Relaxed crystal structures

LiGdCl2 (P63/mmc), relaxed in r2SCAN:
{"group": "P6_3/mmc", "cell": {"a": 3.582, "c": 14.498}, "sites": [["Li", "2a", 0, 0, 0], ["Gd", "2d", "1/3", "2/3", 0.75], ["Cl", "4f", "1/3", "2/3", 0.1013]]}

LiGd2HI4 (Pmma), relaxed in r2SCAN:
{"group": "Pmma", "cell": {"a": 15.941, "b": 4.054, "c": 7.07}, "sites": [["Li", "2a", 0, 0, 0], ["Gd", "2e", 0.25, 0, 0.3507], ["Gd", "2f", 0.25, 0.5, 0.8203], ["H", "2f", 0.25, 0.5, 0.5], ["I", "4i", 0.1092, 0, 0.671], ["I", "4j", 0.1174, 0.5, 0.1619]]}

LiGd4H3Br8 (Pm), relaxed in r2SCAN:
{"group": "Pm", "cell": {"a": 6.703, "b": 7.721, "c": 7.621, "beta": 107.35}, "sites": [["Li", "1a", 0.16, 0, 0.48], ["Gd", "1a", 0.326, 0, -0.0121], ["Gd", "1b", 0.3332, 0.5, -0.0172], ["Gd", "2c", 0.8231, 0.2485, -0.0184], ["H", "1b", -0.0015, 0.5, -0.0191], ["H", "2c", 0.4917, 0.2492, -0.0142], ["Br", "1a", 0.7615, 0, 0.2596], ["Br", "1a", 0.564, 0, 0.7077], ["Br", "1b", 0.7495, 0.5, 0.2534], ["Br", "1b", 0.5651, 0.5, 0.7119], ["Br", "2c", 0.2469, 0.2478, 0.2534], ["Br", "2c", 0.0687, 0.2457, 0.7152]]}

LiGd4H3Cl8 (Pm), relaxed in r2SCAN:
{"group": "Pm", "cell": {"a": 6.533, "b": 7.523, "c": 7.137, "beta": 108.21}, "sites": [["Li", "1a", 0.165, 0, 0.495], ["Gd", "1a", 0.3341, 0, 0.0158], ["Gd", "1b", 0.3434, 0.5, 0.0073], ["Gd", "2c", 0.8335, 0.2466, 0.0011], ["H", "1b", 0.007, 0.5, 0.0009], ["H", "2c", 0.5031, 0.2484, 0.0123], ["Cl", "1a", 0.7783, 0, 0.2808], ["Cl", "1a", 0.5661, 0, 0.7325], ["Cl", "1b", 0.76, 0.5, 0.2713], ["Cl", "1b", 0.572, 0.5, 0.7374], ["Cl", "2c", 0.2527, 0.2459, 0.276], ["Cl", "2c", 0.083, 0.2416, 0.741]]}

NaGd4H3Br8 (Pm), relaxed in r2SCAN:
{"group": "Pm", "cell": {"a": 6.721, "b": 7.738, "c": 8.076, "beta": 106.26}, "sites": [["Na", "1a", 0.166, 0, 0.497], ["Gd", "1a", 0.3302, 0, 0.0022], ["Gd", "1b", 0.3377, 0.5, -0.0015], ["Gd", "2c", 0.8281, 0.2492, -0.0009], ["H", "1b", 0.0026, 0.5, -0.0019], ["H", "2c", 0.4961, 0.2494, 0.0003], ["Br", "1a", 0.7532, 0, 0.2575], ["Br", "1a", 0.5813, 0, 0.7425], ["Br", "1b", 0.7482, 0.5, 0.2545], ["Br", "1b", 0.5758, 0.5, 0.7435], ["Br", "2c", 0.2475, 0.2503, 0.2512], ["Br", "2c", 0.0779, 0.248, 0.7487]]}

KGd4H3Br8 (Pmm2), relaxed in r2SCAN:
{"group": "Pmm2", "cell": {"a": 8.776, "b": 7.743, "c": 6.727}, "sites": [["K", "1c", 0.5, 0, 0], ["Gd", "1a", 0, 0, 0.33], ["Gd", "1b", 0, 0.5, 0.3381], ["Gd", "2g", 0, 0.2487, 0.8297], ["H", "1b", 0, 0.5, 0.0034], ["H", "2g", 0, 0.2496, 0.497], ["Br", "2e", 0.227, 0, 0.6665], ["Br", "2f", 0.226, 0.5, 0.6636], ["Br", "4i", 0.2212, 0.2494, 0.1644]]}

KGd4H3Br8 (Pm), relaxed in r2SCAN:
{"group": "Pm", "cell": {"a": 6.727, "b": 7.737, "c": 9.068, "beta": 104.42}, "sites": [["K", "1a", 0.166, 0, 0.498], ["Gd", "1a", 0.3291, 0, -0.0005], ["Gd", "1b", 0.3352, 0.5, -0.0021], ["Gd", "2c", 0.8273, 0.249, -0.0014], ["H", "1b", 0.0006, 0.5, -0.0022], ["H", "2c", 0.4951, 0.2497, -0.0013], ["Br", "1a", 0.7409, 0, 0.2257], ["Br", "1a", 0.5916, 0, 0.7722], ["Br", "1b", 0.7366, 0.5, 0.2244], ["Br", "1b", 0.5842, 0.5, 0.7722], ["Br", "2c", 0.2362, 0.2496, 0.2197], ["Br", "2c", 0.0864, 0.2483, 0.7775]]}

KGd4H3Br8 (P-6m2), relaxed in r2SCAN:
{"group": "P-6m2", "cell": {"a": 7.769, "c": 8.743}, "sites": [["K", "1b", 0, 0, 0.5], ["Gd", "3j", 0.1691, 0.8309, 0], ["Gd", "1e", "2/3", "1/3", 0], ["H", "3j", 0.5018, 0.4982, 0], ["Br", "6n", 0.8337, 0.1663, 0.2215], ["Br", "2h", "1/3", "2/3", 0.2317]]}

KGd4H3Br8 (P21/m), relaxed in r2SCAN:
{"group": "P2_1/m", "cell": {"a": 6.718, "b": 7.787, "c": 16.219, "beta": 97.8}, "sites": [["K", "2e", 0.8194, 0.25, 0.0013], ["Gd", "2e", 0.2575, 0.25, 0.2742], ["Gd", "2e", 0.267, 0.75, 0.2762], ["Gd", "4f", 0.7583, 0.4999, 0.2736], ["H", "2e", 0.929, 0.75, 0.2691], ["H", "4f", 0.4236, 0.5011, 0.2699], ["Br", "2e", 0.5518, 0.25, 0.1493], ["Br", "2e", 0.6351, 0.25, 0.3915], ["Br", "2e", 0.5526, 0.75, 0.145], ["Br", "2e", 0.6332, 0.75, 0.3961], ["Br", "4f", 0.0514, 0.4984, 0.1477], ["Br", "4f", 0.1304, 0.4987, 0.3908]]}
